Relaxed structures: Pnma Mg2SiO4(101) on Pmc21 AlInN2(100) [wurtzite (11-20)]

1 cell of Mg2SiO4(101) on 2 of AlInN2(100), with [010] along [010]; the film is strained by −3.0% and −3.9% in the plane and +2.1% along its normal. The learned potential PET-MAD placed the film on the substrate, for up to three pairs of terminations. DFT then relaxed up to 6 Å on each side of the interface, with the rest of the substrate held and the rest of the film rigid, and the same atoms of each slab alone.

The interface (24 Al, 24 In, 40 Mg, 48 N, 80 O and 20 Si atoms), relaxed in r2SCAN+rVV10:
236
Lattice="0 5.7621 0 -10.7364 0 0 0 0 53.76" pbc="T T F"
N -5.925 1.071 6.543
N -0.557 1.071 6.543
N -8.611 4.695 6.546
N -3.243 4.695 6.546
In -7.981 0.914 6.585
In -2.613 0.914 6.585
In -10.666 4.851 6.583
In -5.298 4.851 6.583
Al -5.379 1.951 8.105
Al -0.011 1.951 8.105
N -8.867 2.113 8.089
N -3.499 2.113 8.089
N -6.182 3.653 8.088
N -0.814 3.653 8.088
Al -8.063 3.813 8.105
Al -2.695 3.813 8.105
In -8.062 1.01 9.768
In -2.693 1.01 9.768
N -5.878 1.095 9.771
N -0.51 1.095 9.771
N -8.561 4.669 9.773
N -3.193 4.669 9.773
In -5.377 4.753 9.769
In -0.009 4.753 9.769
Al -10.725 1.957 11.404
Al -5.357 1.957 11.404
N -8.849 2.109 11.404
N -3.481 2.109 11.404
N -6.165 3.653 11.404
N -0.796 3.653 11.404
Al -8.041 3.805 11.404
Al -2.673 3.805 11.404
In -8.048 1.014 13.048
In -2.68 1.014 13.048
N -5.867 1.093 13.048
N -0.499 1.093 13.048
In -10.732 4.748 13.048
N -8.551 4.669 13.048
In -5.364 4.748 13.048
N -3.183 4.669 13.048
Al -10.725 1.957 14.692
Al -5.357 1.957 14.692
N -8.849 2.109 14.692
N -3.481 2.109 14.692
N -6.165 3.653 14.692
N -0.796 3.653 14.692
Al -8.041 3.805 14.692
Al -2.673 3.805 14.692
In -8.048 1.014 16.336
In -2.68 1.014 16.336
N -5.867 1.093 16.336
N -0.499 1.093 16.336
In -10.732 4.748 16.336
N -8.551 4.669 16.336
In -5.364 4.748 16.336
N -3.183 4.669 16.336
Al -10.725 1.957 17.98
Al -5.357 1.957 17.98
N -8.849 2.109 17.98
N -3.481 2.109 17.98
N -6.165 3.653 17.98
N -0.796 3.653 17.98
Al -8.041 3.805 17.98
Al -2.673 3.805 17.98
In -8.048 1.014 19.624
In -2.68 1.014 19.624
N -5.867 1.093 19.624
N -0.499 1.093 19.624
In -10.732 4.748 19.624
N -8.551 4.669 19.624
In -5.364 4.748 19.624
N -3.183 4.669 19.624
Al -5.38 1.976 21.187
N -6.173 3.664 21.248
Al -0.005 1.974 21.28
N -8.857 2.08 21.306
N -3.495 2.11 21.304
N -0.801 3.679 21.283
Al -8.058 3.797 21.294
Al -2.68 3.819 21.271
N -5.98 1.068 22.767
N -0.582 1.132 22.934
N -3.215 4.708 22.892
In -10.717 4.786 22.926
In -5.397 4.809 22.885
In -2.715 1.031 23.008
N -8.55 4.643 22.953
In -8.196 1.011 23.076
Al -5.285 2.145 24.026
N -6.141 3.643 24.444
Al -0.196 2.089 24.541
Al -2.635 3.863 24.495
N -3.589 2.214 24.649
Al -7.995 3.684 24.634
N -0.798 3.823 24.605
N -9.098 2.116 24.663
O -8.459 5.136 25.93
O -2.948 4.855 25.983
O -1.33 1.553 26.206
Mg -10.455 4.562 26.151
Mg -5.294 3.455 26.313
O -7.499 2.998 26.476
Mg -3.407 1.335 26.578
Mg -8.668 1.462 26.64
O -5.374 1.634 27.043
Si -7.584 4.426 27.176
O -6.06 4.9 27.316
O -10.283 2.971 27.434
O -10.292 0.297 27.498
Si -0.485 1.639 27.62
Si -2.763 4.59 27.583
O -3.602 3.25 27.909
O -3.486 0.126 28.214
O -7.78 1.439 28.476
Si -6.117 1.532 28.464
O -8.276 4.461 28.632
O -1.524 4.455 28.674
Mg -10.287 4.483 28.855
Mg -5.015 4.548 28.989
O -1.249 1.627 29.076
O -5.907 2.861 29.45
O -5.84 0.387 29.627
Mg -2.529 2.989 29.81
Mg -2.436 0.167 29.923
Mg -7.87 2.975 29.919
Mg -7.826 0.137 29.982
O -9.864 3.203 30.46
O -9.882 5.739 30.469
O -3.7 4.451 30.604
O -3.484 1.598 30.938
Mg -5.454 1.606 31.194
Mg -0.027 1.603 31.165
O -7.524 1.601 31.388
Si -9.505 4.471 31.427
O -7.86 4.482 31.415
O -1.546 0.309 31.873
O -1.534 2.879 31.873
Si -4.397 4.467 32.065
Si -2.47 1.596 32.244
O -5.335 3.184 32.434
O -5.322 5.754 32.437
O -9.745 1.58 32.894
Si -8.101 1.591 32.882
O -10.105 4.464 32.922
Mg -1.424 4.473 33.109
Mg -6.852 4.477 33.167
O -3.373 4.471 33.36
O -3.132 1.587 33.711
O -7.786 0.325 33.861
O -7.771 2.857 33.859
Mg -9.77 0.15 34.344
Mg -4.399 0.15 34.345
Mg -9.769 3.031 34.345
Mg -4.402 3.031 34.343
O -1.029 3.205 34.83
O -1.016 5.738 34.827
O -5.669 4.476 34.977
O -5.428 1.59 35.328
Mg -1.95 1.587 35.521
Mg -7.377 1.589 35.579
O -9.432 1.597 35.767
O -9.793 4.482 35.795
Si -0.701 4.471 35.807
O -3.479 0.309 36.252
O -3.466 2.879 36.253
Si -6.33 4.467 36.445
Si -4.403 1.596 36.623
O -7.268 3.184 36.814
O -7.254 5.754 36.817
Si -10.034 1.591 37.261
O -0.942 1.58 37.274
O -1.301 4.464 37.302
Mg -8.785 4.477 37.547
Mg -3.356 4.473 37.489
O -5.305 4.471 37.74
O -5.064 1.587 38.091
O -9.719 0.325 38.241
O -9.704 2.857 38.238
Mg -6.332 0.15 38.724
Mg -0.966 0.15 38.724
Mg -6.335 3.031 38.723
Mg -0.965 3.031 38.724
O -2.962 3.205 39.21
O -2.948 5.738 39.206
O -7.602 4.476 39.357
O -7.361 1.59 39.707
Mg -3.882 1.587 39.9
Mg -9.31 1.589 39.959
O -0.628 1.597 40.146
Si -2.633 4.471 40.186
O -0.989 4.482 40.174
O -5.412 0.309 40.632
O -5.399 2.879 40.632
Si -8.263 4.467 40.824
Si -6.335 1.596 41.003
O -9.2 3.184 41.194
O -9.187 5.754 41.196
Si -1.23 1.591 41.641
O -2.874 1.58 41.653
O -3.234 4.464 41.681
Mg -5.289 4.473 41.868
Mg -10.703 4.48 41.95
O -7.226 4.455 42.097
O -7.012 1.577 42.442
O -0.915 0.329 42.629
O -0.907 2.862 42.612
Mg -8.218 0.144 43.111
Mg -2.933 0.2 43.142
Mg -8.238 2.992 43.072
Mg -2.883 3.031 43.132
O -4.943 5.702 43.544
O -4.87 3.128 43.567
O -9.43 4.436 43.778
O -9.267 1.568 44.103
Mg -0.5 1.598 44.314
Mg -5.677 1.542 44.482
Si -4.636 4.427 44.511
O -2.988 4.526 44.531
O -2.561 1.671 44.677
O -7.281 2.872 44.941
O -7.265 0.344 44.998
Si -10.07 4.39 45.264
Si -8.216 1.619 45.384
O -0.329 3.157 45.538
O -0.332 5.701 45.474
O -5.308 4.322 45.969
Mg -1.774 4.429 46.026
Mg -7.243 4.465 46.01
O -4.642 1.179 46.249
Si -3.1 1.701 46.271
O -9.092 4.645 46.551
O -8.758 1.707 46.867
O -2.932 3.175 46.981
O -2.389 0.404 47.094
Mg -10.155 0.511 47.08
Mg -4.054 5.12 47.142

The strained slab of Pnma Mg2SiO4(101) alone (40 Mg, 80 O and 20 Si atoms), relaxed in r2SCAN+rVV10:
140
Lattice="0 5.7621 0 -10.7364 0 0 0 0 34.56" pbc="T T F"
Mg -6.146 2.978 6.665
O -8.781 5.488 6.728
O -8.037 3.014 6.79
O -1.949 4.585 6.945
Mg -0.033 4.731 6.96
O -1.841 1.691 7.243
Mg -9.029 1.535 7.627
Si -7.9 4.461 7.62
O -6.259 4.609 7.633
O -5.568 1.601 7.776
Mg -3.592 1.573 7.853
O -10.491 3 8.157
O -10.569 0.404 8.347
Si -0.802 1.725 8.44
Si -2.603 4.514 8.376
O -3.624 3.277 8.748
O -3.586 5.744 8.859
O -7.919 1.555 9.229
Si -6.276 1.573 9.239
O -8.36 4.462 9.207
Mg -5.12 4.503 9.449
Mg -10.402 4.514 9.605
O -1.61 4.486 9.712
O -1.403 1.686 9.979
O -5.981 0.323 10.234
O -5.995 2.872 10.188
Mg -7.97 0.141 10.682
Mg -2.607 0.18 10.691
Mg -7.973 3.046 10.666
Mg -2.634 3.075 10.702
O -9.96 3.221 11.184
O -9.97 5.761 11.197
O -3.878 4.494 11.34
O -3.641 1.619 11.692
Mg -0.175 1.617 11.853
Mg -5.587 1.603 11.95
O -7.642 1.608 12.116
Si -9.641 4.488 12.163
O -7.997 4.499 12.152
O -1.683 0.326 12.609
O -1.67 2.896 12.61
Si -4.534 4.483 12.802
Si -2.607 1.612 12.98
O -5.458 0.008 13.173
O -5.471 3.2 13.171
O -9.882 1.596 13.63
Si -8.237 1.608 13.618
O -10.242 4.481 13.659
Mg -1.56 4.489 13.845
Mg -6.989 4.493 13.904
O -3.509 4.487 14.097
O -3.268 1.604 14.447
O -7.923 0.342 14.598
O -7.908 2.874 14.595
Mg -9.906 0.167 15.08
Mg -4.536 0.167 15.081
Mg -9.905 3.048 15.081
Mg -4.538 3.048 15.079
O -1.166 3.222 15.567
O -1.152 5.754 15.563
O -5.806 4.493 15.713
O -5.565 1.607 16.064
Mg -7.513 1.606 16.316
Mg -2.086 1.603 16.257
O -9.569 1.614 16.503
O -9.929 4.499 16.531
Si -0.837 4.488 16.543
O -3.615 0.326 16.988
O -3.603 2.896 16.989
Si -6.466 4.483 17.181
Si -4.539 1.612 17.36
O -7.391 0.008 17.553
O -7.404 3.2 17.55
Si -10.17 1.608 17.997
O -1.078 1.596 18.01
O -1.438 4.481 18.038
Mg -3.493 4.489 18.225
Mg -8.921 4.493 18.283
O -5.442 4.487 18.476
O -5.201 1.604 18.827
O -9.855 0.342 18.977
O -9.841 2.874 18.975
Mg -6.468 0.167 19.46
Mg -1.102 0.167 19.46
Mg -6.471 3.048 19.459
Mg -1.101 3.048 19.461
O -3.098 3.222 19.946
O -3.084 5.754 19.943
O -7.738 4.493 20.093
O -7.497 1.607 20.443
Mg -4.019 1.603 20.637
Mg -9.446 1.606 20.695
O -0.765 1.614 20.882
Si -2.77 4.488 20.922
O -1.125 4.499 20.911
O -5.548 0.326 21.368
O -5.535 2.896 21.369
Si -8.399 4.483 21.561
Si -6.472 1.612 21.739
O -9.323 0.008 21.933
O -9.337 3.2 21.93
O -3.01 1.596 22.389
Si -1.366 1.608 22.377
O -3.37 4.481 22.418
Mg -5.425 4.489 22.604
Mg -0.103 4.496 22.686
O -7.363 4.471 22.833
O -7.148 1.593 23.178
O -1.043 2.878 23.349
O -1.051 0.345 23.365
Mg -8.354 0.16 23.848
Mg -8.374 3.009 23.809
Mg -3.069 0.217 23.879
Mg -3.019 3.047 23.868
O -5.006 3.145 24.303
O -5.079 5.719 24.281
O -9.567 4.452 24.515
O -9.404 1.585 24.84
Mg -0.637 1.614 25.05
Mg -5.814 1.559 25.218
Si -4.772 4.443 25.248
O -3.124 4.542 25.268
O -2.697 1.688 25.413
O -7.402 0.36 25.734
O -7.417 2.889 25.677
Si -10.207 4.407 26
Si -8.352 1.636 26.12
O -0.468 5.717 26.21
O -0.466 3.174 26.274
O -5.445 4.339 26.705
Mg -7.379 4.482 26.747
Mg -1.911 4.445 26.763
O -4.778 1.195 26.985
Si -3.236 1.718 27.008
O -9.229 4.662 27.287
O -8.895 1.723 27.603
O -3.068 3.192 27.717
O -2.525 0.42 27.831
Mg -10.291 0.528 27.816
Mg -4.191 5.136 27.879

The interface (24 Al, 24 In, 40 Mg, 48 N, 80 O and 20 Si atoms), relaxed in r2SCAN+rVV10:
236
Lattice="0 5.7621 0 -10.7364 0 0 0 0 56" pbc="T T F"
N -8.913 2.096 7.575
N -3.545 2.096 7.575
N -6.229 3.668 7.573
N -0.86 3.668 7.573
Al -10.662 2.176 7.888
Al -5.294 2.176 7.888
Al -7.977 3.588 7.889
Al -2.609 3.588 7.889
In -8.078 0.976 9.159
In -2.71 0.976 9.159
In -5.394 4.79 9.16
In -0.026 4.79 9.16
N -5.904 1.093 9.281
N -0.536 1.093 9.281
N -8.587 4.671 9.282
N -3.219 4.671 9.282
Al -10.721 1.969 10.917
Al -5.353 1.969 10.917
N -8.835 2.084 10.869
N -3.467 2.084 10.869
N -6.149 3.679 10.868
N -0.781 3.679 10.868
Al -8.036 3.794 10.917
Al -2.668 3.794 10.917
In -8.048 1.014 12.53
In -2.68 1.014 12.53
N -5.867 1.093 12.53
N -0.499 1.093 12.53
In -10.732 4.748 12.53
N -8.551 4.669 12.53
In -5.364 4.748 12.53
N -3.183 4.669 12.53
Al -10.725 1.957 14.174
Al -5.357 1.957 14.174
N -8.849 2.109 14.174
N -3.481 2.109 14.174
N -6.165 3.653 14.174
N -0.796 3.653 14.174
Al -8.041 3.805 14.174
Al -2.673 3.805 14.174
In -8.048 1.014 15.818
In -2.68 1.014 15.818
N -5.867 1.093 15.818
N -0.499 1.093 15.818
In -10.732 4.748 15.818
N -8.551 4.669 15.818
In -5.364 4.748 15.818
N -3.183 4.669 15.818
Al -10.725 1.957 17.462
Al -5.357 1.957 17.462
N -8.849 2.109 17.462
N -3.481 2.109 17.462
N -6.165 3.653 17.462
N -0.796 3.653 17.462
Al -8.041 3.805 17.462
Al -2.673 3.805 17.462
In -8.048 1.014 19.106
In -2.68 1.014 19.106
N -5.867 1.093 19.106
N -0.499 1.093 19.106
In -10.732 4.748 19.106
N -8.551 4.669 19.106
In -5.364 4.748 19.106
N -3.183 4.669 19.106
Al -10.725 1.957 20.75
Al -5.357 1.957 20.75
N -8.849 2.109 20.75
N -3.481 2.109 20.75
N -6.165 3.653 20.75
N -0.796 3.653 20.75
Al -8.041 3.805 20.75
Al -2.673 3.805 20.75
N -0.524 1.097 22.343
In -8.048 1.02 22.411
In -2.707 1.004 22.423
N -5.864 1.125 22.421
N -8.571 4.68 22.355
N -3.22 4.656 22.356
In -5.392 4.764 22.402
In -0.018 4.768 22.398
Al -10.73 1.967 23.976
N -0.854 3.65 24.019
Al -8.099 3.819 23.995
Al -2.732 3.761 23.975
Al -5.389 1.997 24.113
N -8.836 2.103 24.088
N -6.216 3.706 24.085
N -3.487 2.043 24.166
N -0.462 1.089 25.492
N -3.388 4.625 25.492
N -8.759 4.697 25.514
In -5.466 4.941 25.643
In -2.543 0.789 25.703
In -8.051 0.934 25.734
N -5.912 1.221 25.733
In -0.129 4.782 25.67
Mg -3.175 3.379 27.058
Mg -8.399 3.716 27.195
O -1.161 3.709 27.38
O -6.743 4.635 27.453
O -1.604 0.486 27.686
O -7.662 1.89 27.775
Mg -5.678 1.728 28.087
Mg -0.408 1.922 28.07
O -3.712 1.93 28.282
Si -1.726 4.875 28.468
O -3.293 4.556 28.557
O -9.565 3.159 28.72
O -9.675 0.564 28.767
Si -6.505 4.689 29.038
Si -8.696 1.793 29.078
O -5.7 0.265 29.444
O -5.73 3.345 29.476
Si -3.054 1.912 29.781
O -1.399 1.985 29.826
O -1.003 4.793 29.908
Mg -9.712 4.754 30.037
O -7.724 4.73 30.15
Mg -4.216 4.737 30.257
O -8.01 1.839 30.545
O -3.308 0.623 30.771
O -3.366 3.106 30.877
Mg -6.752 0.428 31.27
Mg -1.335 0.487 31.268
Mg -6.753 3.276 31.268
Mg -1.392 3.344 31.299
O -10.088 0.257 31.774
O -10.102 3.489 31.762
O -5.498 4.748 31.932
O -5.717 1.865 32.27
Mg -9.194 1.873 32.467
Mg -3.755 1.866 32.507
O -1.697 1.876 32.712
Si -10.439 4.752 32.749
O -1.347 4.763 32.737
O -7.66 0.59 33.194
O -7.673 3.16 33.195
Si -4.809 4.748 33.387
Si -6.737 1.877 33.565
O -3.885 0.273 33.759
O -3.872 3.465 33.756
O -10.198 1.861 34.216
Si -1.106 1.872 34.203
O -9.838 4.745 34.244
Mg -7.783 4.753 34.431
Mg -2.355 4.758 34.489
O -5.834 4.752 34.682
O -6.075 1.869 35.033
O -1.421 0.606 35.183
O -1.435 3.138 35.18
Mg -10.174 0.431 35.666
Mg -4.808 0.431 35.666
Mg -10.175 3.312 35.666
Mg -4.805 3.312 35.665
O -8.191 0.256 36.148
O -8.178 3.486 36.152
O -3.538 4.757 36.299
O -3.779 1.871 36.649
Mg -7.257 1.868 36.842
Mg -1.83 1.87 36.901
O -10.511 1.879 37.088
O -10.15 4.763 37.116
Si -8.506 4.752 37.128
O -5.728 0.59 37.574
O -5.74 3.16 37.574
Si -2.877 4.748 37.766
Si -4.804 1.877 37.945
O -1.953 0.273 38.138
O -1.939 3.465 38.136
Si -9.91 1.872 38.583
O -8.265 1.861 38.595
O -7.905 4.745 38.623
Mg -5.851 4.753 38.81
Mg -0.422 4.758 38.868
O -3.902 4.752 39.061
O -4.142 1.869 39.412
O -10.225 0.606 39.562
O -10.239 3.138 39.56
Mg -8.241 0.431 40.045
Mg -2.875 0.431 40.046
Mg -8.242 3.312 40.046
Mg -2.872 3.312 40.044
O -6.259 0.256 40.528
O -6.245 3.486 40.532
O -1.605 4.757 40.678
O -1.846 1.871 41.029
Mg -5.325 1.868 41.222
Mg -10.634 1.87 41.28
O -8.579 1.879 41.468
O -8.218 4.763 41.496
Si -6.574 4.752 41.508
O -3.795 0.59 41.953
O -3.808 3.16 41.954
Si -0.944 4.748 42.146
Si -2.872 1.877 42.324
O -0.02 0.273 42.518
O -0.007 3.465 42.515
Si -7.977 1.872 42.962
O -6.333 1.861 42.975
O -5.973 4.745 43.003
Mg -3.918 4.753 43.19
Mg -9.24 4.761 43.272
O -1.981 4.736 43.419
O -2.195 1.857 43.764
O -8.3 3.143 43.934
O -8.292 0.61 43.95
Mg -0.989 0.425 44.433
Mg -0.969 3.273 44.394
Mg -6.274 0.481 44.464
Mg -6.324 3.312 44.453
O -4.264 0.221 44.866
O -4.337 3.409 44.889
O -10.513 4.717 45.1
O -10.676 1.849 45.425
Mg -8.707 1.879 45.636
Mg -3.529 1.823 45.804
Si -4.571 4.708 45.833
O -6.219 4.807 45.853
O -6.646 1.952 45.998
O -1.942 0.625 46.319
O -1.926 3.153 46.262
Si -9.873 4.671 46.585
Si -0.991 1.9 46.706
O -8.875 0.22 46.796
O -8.878 3.438 46.86
O -3.898 4.603 47.29
Mg -7.433 4.71 47.348
Mg -1.964 4.746 47.332
O -4.565 1.46 47.57
Si -6.107 1.982 47.593
O -0.115 4.926 47.872
O -0.448 1.988 48.189
O -6.275 3.456 48.303
O -6.818 0.685 48.416
Mg -9.789 0.792 48.401
Mg -5.153 5.401 48.464
